Relaxed structures: Fm-3m CaF2(110) on Pnma La2TiO5(001)

2 cells of CaF2(110) on 1 of La2TiO5(001), with [1-10] along [010]; the film is strained by +2.1% and +1.3% in the plane and −1.6% along its normal. The learned potential PET-MAD placed the film on the substrate, for up to three pairs of terminations. DFT then relaxed up to 6 Å on each side of the interface, with the rest of the substrate held and the rest of the film rigid, and the same atoms of each slab alone.

The interface (20 Ca, 40 F, 16 La, 40 O and 8 Ti atoms), relaxed in r2SCAN+rVV10:
124
Lattice="3.9194 0 0 0 10.9959 0 0 0 53.76" pbc="T T F"
O 2.942 2.511 6.698
La 0.976 3.834 6.922
O 2.947 8.784 7.265
O 2.945 5.235 7.561
Ti 0.974 8.959 7.692
O 0.979 10.551 8.4
La 2.939 1.129 8.602
O 0.978 2.503 8.828
O 0.983 7.912 9.128
La 2.944 6.413 9.429
O 0.984 5.174 10.215
O 2.937 2.94 10.515
Ti 0.994 3.421 10.499
O 2.939 10.926 10.766
La 0.98 9.537 11.19
O 2.94 8.006 11.504
O 0.98 3.003 12.287
La 2.939 1.494 12.593
O 0.98 0.092 13.06
O 0.98 8.112 13.314
Ti 2.939 7.625 13.352
O 2.939 5.906 13.831
La 0.98 4.445 14.339
O 2.939 3.089 14.501
O 2.939 8.587 14.982
La 0.98 9.943 15.144
O 2.939 0.408 15.652
Ti 2.939 2.127 16.131
O 0.98 2.614 16.169
O 0.98 5.59 16.423
La 2.939 6.992 16.89
O 0.98 8.501 17.195
O 2.939 2.495 17.977
La 0.98 4.004 18.282
O 2.939 5.406 18.749
O 2.939 8.382 19.003
Ti 0.98 8.868 19.041
O 0.98 10.588 19.52
La 2.939 1.053 20.028
O 0.98 2.409 20.19
O 0.98 7.906 20.671
La 2.939 6.551 20.833
O 0.98 5.09 21.341
Ti 0.98 3.371 21.82
O 2.939 2.884 21.858
O 2.939 10.904 22.111
La 0.98 9.502 22.579
O 2.939 7.993 22.884
O 0.981 3.043 23.685
La 2.94 1.502 23.98
O 0.981 0.125 24.383
Ti 2.974 7.614 24.713
O 0.978 8.048 24.654
O 2.95 5.935 25.384
La 0.986 4.462 25.835
O 2.943 3.073 26.042
O 2.94 8.673 26.23
La 0.982 9.965 26.494
O 2.946 0.493 26.955
Ti 2.959 2.12 27.605
O 0.977 2.486 27.811
O 0.985 5.51 27.87
La 2.941 7.031 28.106
O 0.982 8.462 28.288
F 2.939 2.693 29.581
Ca 0.983 4.094 29.781
F 2.943 5.37 30.045
F 2.944 10.794 30.057
F 2.943 8.124 30.3
Ca 0.983 9.461 30.27
F 0.983 2.626 31.695
Ca 2.942 1.238 31.818
F 0.984 5.337 31.913
Ca 2.943 6.668 32.022
F 0.984 10.936 32.015
F 0.984 8.043 32.069
F 2.944 2.582 33.732
Ca 0.984 3.936 33.767
F 2.944 5.274 33.844
F 2.944 10.836 33.81
F 2.943 8.101 33.869
Ca 0.984 9.479 33.862
Ca 2.944 1.209 35.702
F 0.985 2.569 35.702
F 0.985 5.347 35.702
Ca 2.944 6.707 35.702
F 0.985 8.067 35.702
F 0.985 10.845 35.702
F 2.945 2.598 37.589
Ca 0.984 3.958 37.59
F 2.944 5.318 37.59
F 2.945 8.096 37.589
Ca 0.984 9.456 37.59
F 2.944 10.816 37.59
Ca 2.944 1.209 39.477
F 0.985 2.569 39.477
F 0.985 5.347 39.477
Ca 2.944 6.707 39.477
F 0.985 8.067 39.477
F 0.985 10.845 39.477
F 2.945 2.598 41.364
Ca 0.984 3.958 41.364
F 2.944 5.318 41.365
F 2.945 8.096 41.364
Ca 0.984 9.456 41.364
F 2.944 10.816 41.365
Ca 2.945 1.209 43.223
Ca 2.945 6.707 43.223
F 0.986 2.571 43.262
F 0.987 5.344 43.263
F 0.986 8.069 43.262
F 0.987 10.842 43.263
F 2.946 2.606 45.114
F 2.945 5.309 45.115
F 2.946 8.104 45.114
F 2.945 10.807 45.115
Ca 0.985 3.957 45.224
Ca 0.985 9.455 45.224
Ca 2.947 1.208 46.857
Ca 2.947 6.706 46.857
F 0.988 2.491 47.035
F 0.987 5.422 47.042
F 0.988 7.989 47.035
F 0.987 10.92 47.042

The strained slab of Fm-3m CaF2(110) alone (20 Ca and 40 F atoms), relaxed in r2SCAN+rVV10:
60
Lattice="3.9194 0 0 0 10.9959 0 0 0 30.24" pbc="T T F"
F 2.951 2.667 6.631
F 2.951 5.244 6.632
F 2.951 8.165 6.631
F 2.951 10.742 6.632
Ca 0.991 3.956 6.793
Ca 0.991 9.454 6.793
Ca 2.95 1.207 8.439
Ca 2.95 6.705 8.439
F 0.991 2.561 8.541
F 0.991 5.351 8.541
F 0.991 8.059 8.541
F 0.991 10.849 8.541
F 2.95 2.594 10.396
Ca 0.99 3.956 10.431
F 2.95 5.318 10.396
F 2.95 8.091 10.396
Ca 0.99 9.454 10.431
F 2.95 10.816 10.396
Ca 2.949 1.207 12.289
F 0.989 2.567 12.289
F 0.99 5.345 12.288
Ca 2.949 6.705 12.289
F 0.989 8.065 12.289
F 0.99 10.843 12.288
F 2.95 2.596 14.176
Ca 0.989 3.956 14.176
F 2.949 5.316 14.176
F 2.95 8.094 14.176
Ca 0.989 9.454 14.176
F 2.949 10.814 14.176
Ca 2.949 1.207 16.064
F 0.989 2.567 16.064
F 0.99 5.345 16.063
Ca 2.949 6.705 16.064
F 0.989 8.065 16.064
F 0.99 10.843 16.063
F 2.95 2.596 17.951
Ca 0.989 3.956 17.951
F 2.949 5.316 17.951
F 2.95 8.094 17.951
Ca 0.989 9.454 17.951
F 2.949 10.814 17.951
Ca 2.95 1.207 19.809
F 0.991 2.569 19.849
F 0.992 5.342 19.849
Ca 2.95 6.705 19.809
F 0.991 8.067 19.849
F 0.992 10.84 19.849
F 2.951 2.604 21.701
F 2.95 5.308 21.702
F 2.951 8.102 21.701
F 2.95 10.806 21.702
Ca 0.99 3.955 21.81
Ca 0.99 9.454 21.81
Ca 2.952 1.206 23.444
Ca 2.952 6.704 23.444
F 0.993 2.489 23.622
F 0.992 5.42 23.629
F 0.993 7.987 23.622
F 0.992 10.918 23.629

The interface (20 Ca, 40 F, 16 La, 40 O and 8 Ti atoms), relaxed in r2SCAN+rVV10:
124
Lattice="3.9194 0 0 0 10.9959 0 0 0 57.6" pbc="T T F"
La 2.939 7.465 7.28
O 0.976 6.422 7.621
O 0.981 9.132 7.783
O 2.94 8.225 9.51
Ti 0.977 8.872 9.547
O 0.979 10.458 10.375
La 2.939 1.049 10.588
O 0.979 2.314 10.697
O 0.981 7.804 11.227
La 2.941 6.545 11.403
O 0.983 5.094 11.96
O 2.938 2.851 12.33
Ti 0.985 3.352 12.262
O 2.939 10.923 12.588
La 0.98 9.512 12.985
O 2.939 7.957 13.326
O 0.98 3.003 14.121
La 2.939 1.494 14.427
O 0.98 0.092 14.894
O 0.98 8.112 15.148
Ti 2.939 7.625 15.186
O 2.939 5.906 15.665
La 0.98 4.445 16.172
O 2.939 3.089 16.335
O 2.939 8.587 16.816
La 0.98 9.943 16.978
O 2.939 0.408 17.486
Ti 2.939 2.127 17.965
O 0.98 2.614 18.003
O 0.98 5.59 18.256
La 2.939 6.992 18.724
O 0.98 8.501 19.029
O 2.939 2.495 19.81
La 0.98 4.004 20.116
O 2.939 5.406 20.583
O 2.939 8.382 20.837
Ti 0.98 8.868 20.875
O 0.98 10.588 21.354
La 2.939 1.053 21.861
O 0.98 2.409 22.024
O 0.98 7.906 22.505
La 2.939 6.551 22.667
O 0.98 5.09 23.175
O 2.939 2.884 23.692
Ti 0.98 3.371 23.654
O 2.939 10.904 23.945
La 0.98 9.502 24.413
O 2.939 7.993 24.718
O 0.98 3.007 25.506
La 2.939 1.471 25.857
O 0.98 0.072 26.275
O 0.98 8.118 26.527
Ti 2.937 7.644 26.581
O 2.938 5.893 26.905
La 0.98 4.454 27.368
O 2.939 3.179 27.604
O 2.94 8.684 28.151
La 0.98 9.932 28.28
O 2.939 0.541 28.651
Ti 2.938 2.21 29.305
O 0.98 2.86 29.267
O 2.939 2.279 31.11
O 2.94 5.256 31.321
La 0.98 4.05 31.46
F 0.98 7.926 33.129
F 0.98 10.916 33.127
Ca 2.94 6.633 33.244
Ca 2.94 1.146 33.251
F 0.98 2.567 33.337
F 0.98 5.329 33.487
Ca 0.98 9.361 34.966
F 2.94 8.017 35.088
F 2.94 10.718 35.057
F 2.94 2.487 35.152
F 2.94 5.208 35.201
Ca 0.98 3.876 35.266
Ca 2.94 1.055 37.008
F 0.98 2.433 37.045
Ca 2.94 6.638 37.012
F 0.98 7.982 36.974
F 0.98 10.717 36.965
F 0.98 5.265 37.071
F 2.94 2.472 38.898
Ca 0.98 3.832 38.898
F 2.94 5.192 38.898
F 2.94 7.97 38.898
Ca 0.98 9.33 38.898
F 2.94 10.69 38.898
Ca 2.94 1.083 40.785
F 0.98 2.443 40.786
F 0.981 5.221 40.785
Ca 2.94 6.581 40.785
F 0.98 7.941 40.786
F 0.981 10.719 40.785
F 2.94 2.472 42.673
Ca 0.98 3.832 42.673
F 2.94 5.192 42.673
F 2.94 7.97 42.673
Ca 0.98 9.33 42.673
F 2.94 10.69 42.673
Ca 2.94 1.083 44.56
F 0.98 2.443 44.56
F 0.981 5.221 44.56
Ca 2.94 6.581 44.56
F 0.98 7.941 44.56
F 0.981 10.719 44.56
Ca 0.981 3.832 46.419
Ca 0.981 9.33 46.419
F 2.942 2.47 46.459
F 2.942 5.194 46.458
F 2.942 7.967 46.459
F 2.942 10.692 46.458
F 0.981 2.435 48.311
F 0.982 5.229 48.31
F 0.981 7.933 48.311
F 0.982 10.727 48.31
Ca 2.94 1.083 48.419
Ca 2.94 6.581 48.419
Ca 0.983 3.831 50.053
Ca 0.983 9.329 50.053
F 2.943 2.548 50.238
F 2.943 5.114 50.231
F 2.943 8.046 50.238
F 2.943 10.612 50.231

The interface (20 Ca, 40 F, 16 La, 40 O and 8 Ti atoms), relaxed in r2SCAN+rVV10:
124
Lattice="3.9194 0 0 0 10.9959 0 0 0 56" pbc="T T F"
La 2.944 6.976 6.686
O 0.983 8.088 6.774
O 2.899 5.631 8.258
O 2.946 8.518 8.467
Ti 0.978 8.883 8.592
O 0.982 10.592 9.027
La 2.939 1.161 9.615
O 0.978 2.38 9.793
O 0.983 7.931 10.166
La 2.94 6.422 10.382
O 0.98 5.184 11.163
O 2.939 2.945 11.406
Ti 0.984 3.417 11.358
O 2.939 10.953 11.585
La 0.98 9.495 12.093
O 2.94 8.036 12.416
O 0.98 3.003 13.182
La 2.939 1.494 13.487
O 0.98 0.092 13.955
Ti 2.939 7.625 14.246
O 0.98 8.112 14.208
O 2.939 5.906 14.725
La 0.98 4.445 15.233
O 2.939 3.089 15.395
O 2.939 8.587 15.876
La 0.98 9.943 16.039
O 2.939 0.408 16.546
Ti 2.939 2.127 17.025
O 0.98 2.614 17.063
O 0.98 5.59 17.317
La 2.939 6.992 17.784
O 0.98 8.501 18.09
O 2.939 2.495 18.871
La 0.98 4.004 19.176
O 2.939 5.406 19.644
O 2.939 8.382 19.897
Ti 0.98 8.868 19.935
O 0.98 10.588 20.414
La 2.939 1.053 20.922
O 0.98 2.409 21.084
O 0.98 7.906 21.565
La 2.939 6.551 21.728
O 0.98 5.09 22.235
Ti 0.98 3.371 22.714
O 2.939 2.884 22.752
O 2.939 10.904 23.006
La 0.98 9.502 23.473
O 2.939 7.993 23.779
O 0.98 3.013 24.556
La 2.94 1.483 24.91
O 0.979 0.093 25.339
O 0.98 8.14 25.588
Ti 2.937 7.676 25.652
O 2.94 5.93 25.997
La 0.981 4.48 26.401
O 2.942 3.2 26.632
O 2.939 8.744 27.204
La 0.979 9.984 27.358
O 2.935 0.59 27.755
O 0.983 2.94 28.303
Ti 2.931 2.282 28.356
O 2.942 2.442 30.152
O 2.939 5.422 30.329
La 0.979 4.223 30.467
F 0.98 8.131 32.127
F 0.981 0.112 32.162
Ca 2.94 6.835 32.249
Ca 2.941 1.341 32.287
F 0.981 2.766 32.358
F 0.98 5.528 32.482
Ca 0.981 9.572 33.979
F 2.94 8.227 34.088
F 2.94 10.928 34.091
F 2.941 2.71 34.168
F 2.94 5.431 34.21
Ca 0.981 4.101 34.278
Ca 2.94 1.296 36.027
Ca 2.94 6.879 36.024
F 0.981 8.224 35.982
F 0.981 10.957 35.983
F 0.981 2.678 36.06
F 0.98 5.508 36.075
F 2.941 2.733 37.909
Ca 0.98 4.093 37.909
F 2.94 5.453 37.909
F 2.941 8.231 37.909
Ca 0.98 9.591 37.909
F 2.94 10.951 37.909
Ca 2.94 1.344 39.797
F 0.981 2.704 39.797
F 0.981 5.482 39.796
Ca 2.94 6.842 39.797
F 0.981 8.202 39.797
F 0.981 10.98 39.796
F 2.941 2.733 41.684
Ca 0.98 4.093 41.684
F 2.94 5.453 41.684
F 2.941 8.231 41.684
Ca 0.98 9.591 41.684
F 2.94 10.951 41.684
Ca 2.94 1.344 43.572
F 0.981 2.704 43.572
F 0.981 5.482 43.571
Ca 2.94 6.842 43.572
F 0.981 8.202 43.572
F 0.981 10.98 43.571
Ca 0.981 4.093 45.43
Ca 0.981 9.591 45.43
F 2.942 2.73 45.47
F 2.942 5.455 45.469
F 2.942 8.228 45.47
F 2.942 10.953 45.469
F 0.981 2.695 47.322
F 0.982 5.49 47.321
F 0.981 8.193 47.322
F 0.982 10.988 47.321
Ca 2.941 1.343 47.431
Ca 2.941 6.841 47.431
Ca 0.983 4.092 49.065
Ca 0.983 9.59 49.065
F 2.943 2.808 49.249
F 2.944 5.375 49.242
F 2.943 8.306 49.249
F 2.944 10.873 49.242
